Relaxed surfaces of SrAl3 (P63/mmc)

Miller indices refer to the conventional cell with roughly a = 5.8 Å, c = 18.4 Å. A slab's termination, or an adsorbate's site, needn't be the most stable one. Unless it was free, the lattice is the bulk crystal's, which may come from another functional.

A (0001) slab (18 Al and 6 Sr atoms), relaxed in r2SCAN with the first 12 atoms held:
24
Lattice="5.7792 0 0 -2.8896 5.005 0 0 0 32.9476" pbc="T T F"
Al 0 0 12.257
Sr 2.89 1.668 12.257
Al 0 3.337 12.257
Al 0 1.688 14.445
Al -1.428 4.161 14.445
Al 1.428 4.161 14.445
Sr 2.89 1.668 16.133
Al 0 0 16.815
Sr 0 3.337 17.496
Al 1.462 0.844 19.184
Al 4.317 0.844 19.184
Al 2.89 3.317 19.184
Al 0 0 8.019
Sr 2.89 1.668 8.142
Al 0 1.714 10.076
Al -1.405 4.148 10.076
Al 1.405 4.148 10.076
Al 0 0 21.346
Al 2.89 1.668 21.389
Sr 0 3.337 21.377
Al 1.45 0.837 23.559
Al 4.329 0.837 23.559
Al 2.89 3.331 23.559
Sr 0 3.337 25.231

A (0001) slab (36 Al and 12 Sr atoms), relaxed in r2SCAN:
48
Lattice="5.7792 0 0 0 10.0099 0 0 0 33.6293" pbc="T T F"
Al 0 9.989 8.062
Sr 2.89 1.627 8.303
Sr 0 6.708 8.386
Al 0 1.714 10.103
Al 1.439 4.178 10.118
Al 4.34 4.178 10.118
Al 1.476 9.157 10.143
Al 4.303 9.157 10.143
Al 2.89 6.669 10.152
Al 0 0.023 12.338
Sr 2.89 1.668 12.301
Al 0 3.323 12.27
Al 2.89 4.991 12.331
Sr 0 6.669 12.277
Al 2.89 8.341 12.29
Al 0 1.704 14.483
Al 1.422 4.14 14.476
Al 4.358 4.14 14.476
Al 2.89 6.702 14.483
Al 1.479 9.171 14.487
Al 4.3 9.171 14.487
Sr 0 6.668 16.137
Sr 2.89 1.672 16.167
Al 0 -0.001 16.83
Al 2.89 5.006 16.8
Sr 0 3.333 17.462
Sr 2.89 8.347 17.492
Al 2.89 3.301 19.146
Al 1.41 5.844 19.142
Al 4.369 5.844 19.142
Al 0 8.313 19.146
Al 1.468 0.865 19.153
Al 4.311 0.865 19.153
Al 0 0.014 21.298
Sr 0 3.337 21.329
Al 2.89 4.982 21.292
Al 0 6.674 21.339
Al 2.89 1.682 21.359
Sr 2.89 8.346 21.352
Al 1.451 0.827 23.511
Al 4.329 0.827 23.511
Al 2.89 3.291 23.527
Al 1.413 5.858 23.487
Al 4.366 5.858 23.487
Al 0 8.346 23.477
Sr 2.89 8.307 25.244
Sr 0 3.378 25.326
Al 2.89 5.026 25.567

A (10-10) slab (54 Al and 18 Sr atoms), relaxed in r2SCAN:
72
Lattice="5.7792 0 0 0 18.2293 0 0 0 28.7861" pbc="T T F"
Sr 0 9.681 7.468
Sr 0 17.663 7.468
Sr 0 13.672 7.638
Al 2.89 11.53 7.736
Al 2.89 15.814 7.736
Al 0 4.557 7.816
Al 1.394 2.353 8.643
Al 4.385 2.353 8.643
Al 1.394 6.762 8.643
Al 4.385 6.762 8.643
Al 2.89 4.557 9.06
Al 2.89 0.017 9.311
Al 2.89 9.098 9.311
Al 2.89 13.672 9.4
Al 1.398 11.428 10.118
Al 4.382 11.428 10.118
Al 1.398 15.916 10.118
Al 4.382 15.916 10.118
Al 0 13.672 10.944
Sr 0 0.677 11.068
Al 2.89 2.439 11.093
Al 2.89 6.676 11.093
Sr 0 8.437 11.068
Sr 0 4.557 11.161
Al 0 11.483 12.626
Al 0 15.86 12.626
Sr 2.89 9.793 12.716
Sr 2.89 13.672 12.699
Sr 2.89 17.551 12.716
Al 2.89 4.557 12.806
Al 1.463 2.373 13.583
Al 4.316 2.373 13.583
Al 1.463 6.741 13.583
Al 4.316 6.741 13.583
Al 0 13.672 14.323
Al 0 0 14.393
Al 0 9.115 14.393
Al 0 4.557 14.463
Al 1.463 11.488 15.203
Al 4.316 11.488 15.203
Al 1.463 15.856 15.203
Al 4.316 15.856 15.203
Al 2.89 13.672 15.98
Sr 2.89 0.679 16.07
Sr 2.89 4.557 16.088
Sr 2.89 8.436 16.07
Al 0 2.369 16.16
Al 0 6.746 16.16
Sr 0 13.672 17.626
Sr 0 9.792 17.718
Al 2.89 11.553 17.694
Al 2.89 15.791 17.694
Sr 0 17.552 17.718
Al 0 4.557 17.842
Al 1.398 2.313 18.668
Al 4.382 2.313 18.668
Al 1.398 6.801 18.668
Al 4.382 6.801 18.668
Al 2.89 4.557 19.386
Al 2.89 9.131 19.475
Al 2.89 18.213 19.475
Al 2.89 13.672 19.726
Al 1.394 11.467 20.143
Al 4.385 11.467 20.143
Al 1.394 15.877 20.143
Al 4.385 15.877 20.143
Al 0 13.672 20.97
Al 2.89 2.416 21.05
Sr 0 4.557 21.148
Al 2.89 6.699 21.05
Sr 0 0.566 21.318
Sr 0 8.548 21.318

A (10-12) slab (54 Al and 18 Sr atoms), relaxed in r2SCAN:
72
Lattice="5.7792 0 0 0 20.7967 0 0 0 28.5612" pbc="T T F"
Al 0 3.944 7.799
Sr 0 18.71 7.998
Al 0 1.289 8.239
Al 1.459 6.094 8.184
Al 4.32 6.094 8.184
Sr 2.89 9.3 8.488
Sr 2.89 3.072 9.085
Al 0 13.587 9.253
Al 0 10.919 9.547
Al 1.46 15.891 9.541
Al 4.319 15.891 9.541
Al 0 7.935 9.719
Al 2.89 18.33 9.893
Al 1.479 0.059 10.198
Al 4.301 0.059 10.198
Al 0 5.056 10.348
Sr 2.89 12.869 10.561
Al 0 2.347 10.68
Sr 2.89 6.609 11.075
Al 1.487 9.689 11.619
Al 4.292 9.689 11.619
Sr 0 18.207 11.637
Al 0 14.773 11.719
Al 0 12.054 12.019
Al 2.89 1.56 12.053
Al 1.43 3.883 12.447
Al 4.349 3.883 12.447
Al 2.89 19.669 12.504
Sr 2.89 16.192 12.56
Sr 0 7.012 13.112
Al 2.89 11.207 13.461
Sr 0 0.766 13.622
Al 2.89 8.514 13.9
Al 1.456 13.496 13.868
Al 4.323 13.496 13.868
Al 2.89 5.58 14.281
Al 0 15.979 14.281
Al 2.89 2.647 14.661
Al 1.456 18.461 14.693
Al 4.323 18.461 14.693
Sr 0 10.395 14.939
Al 2.89 20.751 15.1
Sr 0 4.148 15.45
Sr 2.89 15.765 16.002
Al 1.43 7.277 16.115
Al 4.349 7.277 16.115
Al 2.89 12.289 16.058
Al 2.89 9.601 16.508
Al 0 19.903 16.542
Al 0 17.184 16.842
Al 1.487 1.472 16.942
Al 4.292 1.472 16.942
Sr 0 13.751 16.925
Sr 2.89 4.551 17.486
Al 0 8.814 17.881
Sr 2.89 19.089 18
Al 0 6.105 18.213
Al 1.479 11.102 18.363
Al 4.301 11.102 18.363
Al 2.89 13.627 18.668
Al 0 3.226 18.842
Al 0 0.242 19.014
Al 1.46 16.066 19.021
Al 4.319 16.066 19.021
Al 0 18.37 19.308
Sr 2.89 8.089 19.477
Sr 2.89 1.861 20.073
Al 0 9.872 20.323
Al 1.459 5.067 20.377
Al 4.32 5.067 20.377
Sr 0 13.247 20.564
Al 0 7.217 20.763

A (11-24) slab (90 Al and 30 Sr atoms), relaxed in r2SCAN:
120
Lattice="10.0099 0 0 0 21.5848 0 0 0 27.6996" pbc="T T F"
Al 3.633 4.215 8.015
Al 6.377 15.007 8.015
Sr 8.164 5.551 8.31
Sr 1.846 16.344 8.31
Sr 3.371 0.788 8.87
Al 9.927 0.805 8.948
Al 0.937 3.329 8.933
Al 0.083 11.597 8.948
Sr 6.638 11.58 8.87
Al 9.073 14.122 8.933
Al 6.836 0.631 8.975
Al 5.84 3.127 8.97
Al 4.91 6.331 9.018
Al 3.174 11.424 8.975
Al 4.17 13.919 8.97
Al 5.099 17.123 9.018
Sr 1.681 6.795 9.114
Al 4.212 9.005 9.142
Al 9.098 8.995 9.092
Sr 8.329 17.588 9.114
Al 0.912 19.787 9.092
Al 5.798 19.798 9.142
Al 6.671 8.201 10.044
Al 3.339 18.994 10.044
Al 8.307 2.638 10.117
Al 1.703 13.43 10.117
Sr 3.319 4.031 11.171
Sr 6.691 14.824 11.171
Al 9.97 4.626 11.297
Al 0.04 15.418 11.297
Al 0.854 1.837 11.374
Al 5.864 1.804 11.367
Al 9.156 7.391 11.361
Al 8.276 9.999 11.432
Al 4.146 12.597 11.367
Al 9.156 12.63 11.374
Al 0.854 18.184 11.361
Al 1.734 20.792 11.432
Al 4.081 7.403 11.455
Sr 1.613 10.017 11.492
Al 5.035 10.018 11.451
Al 5.929 18.195 11.455
Al 4.975 20.81 11.451
Sr 8.397 20.809 11.492
Sr 6.644 5.185 11.671
Sr 3.365 15.977 11.671
Al 3.319 1.05 12.623
Al 1.629 6.629 12.605
Al 6.691 11.843 12.623
Al 8.381 17.421 12.605
Sr 8.357 2.487 13.502
Sr 1.653 13.279 13.502
Al 0.885 0.283 13.84
Al 5.873 0.27 13.841
Al 5.005 3.056 13.85
Al 3.299 8.452 13.85
Sr 6.637 8.452 13.85
Al 9.939 8.452 13.85
Al 4.136 11.062 13.841
Al 9.125 11.076 13.84
Al 5.005 13.848 13.85
Al 0.071 19.244 13.85
Sr 3.373 19.244 13.85
Al 6.711 19.244 13.85
Al 4.136 5.841 13.859
Al 9.125 5.828 13.859
Al 0.885 16.62 13.859
Al 5.873 16.634 13.859
Sr 1.653 3.624 14.197
Sr 8.357 14.417 14.197
Al 6.691 5.061 15.077
Al 1.629 10.275 15.094
Al 3.319 15.853 15.077
Al 8.381 21.067 15.094
Sr 3.365 0.926 16.029
Sr 6.644 11.718 16.029
Sr 1.613 6.887 16.207
Al 5.035 6.886 16.249
Al 4.081 9.501 16.244
Al 4.975 17.678 16.249
Sr 8.397 17.679 16.207
Al 5.929 20.293 16.244
Al 4.146 4.307 16.332
Al 9.156 4.274 16.326
Al 8.276 6.904 16.268
Al 9.156 9.512 16.338
Al 0.854 15.066 16.326
Al 5.864 15.099 16.332
Al 1.734 17.697 16.268
Al 0.854 20.305 16.338
Al 0.04 1.486 16.403
Al 9.97 12.278 16.403
Sr 6.691 2.08 16.529
Sr 3.319 12.872 16.529
Al 1.703 3.473 17.582
Al 8.307 14.266 17.582
Al 6.671 8.702 17.655
Al 3.339 19.495 17.655
Al 4.212 7.898 18.558
Al 9.098 7.909 18.607
Sr 1.681 10.108 18.586
Al 0.912 18.701 18.607
Al 5.798 18.691 18.558
Sr 8.329 20.901 18.586
Al 4.17 2.984 18.73
Al 3.174 5.48 18.725
Al 4.91 10.573 18.681
Al 5.84 13.777 18.73
Al 6.836 16.272 18.725
Al 5.099 21.365 18.681
Al 9.073 2.782 18.766
Al 0.083 5.306 18.752
Sr 6.638 5.323 18.83
Al 0.937 13.574 18.766
Sr 3.371 16.116 18.83
Al 9.927 16.099 18.752
Sr 1.846 0.56 19.39
Sr 8.164 11.352 19.39
Al 6.377 1.896 19.685
Al 3.633 12.689 19.685
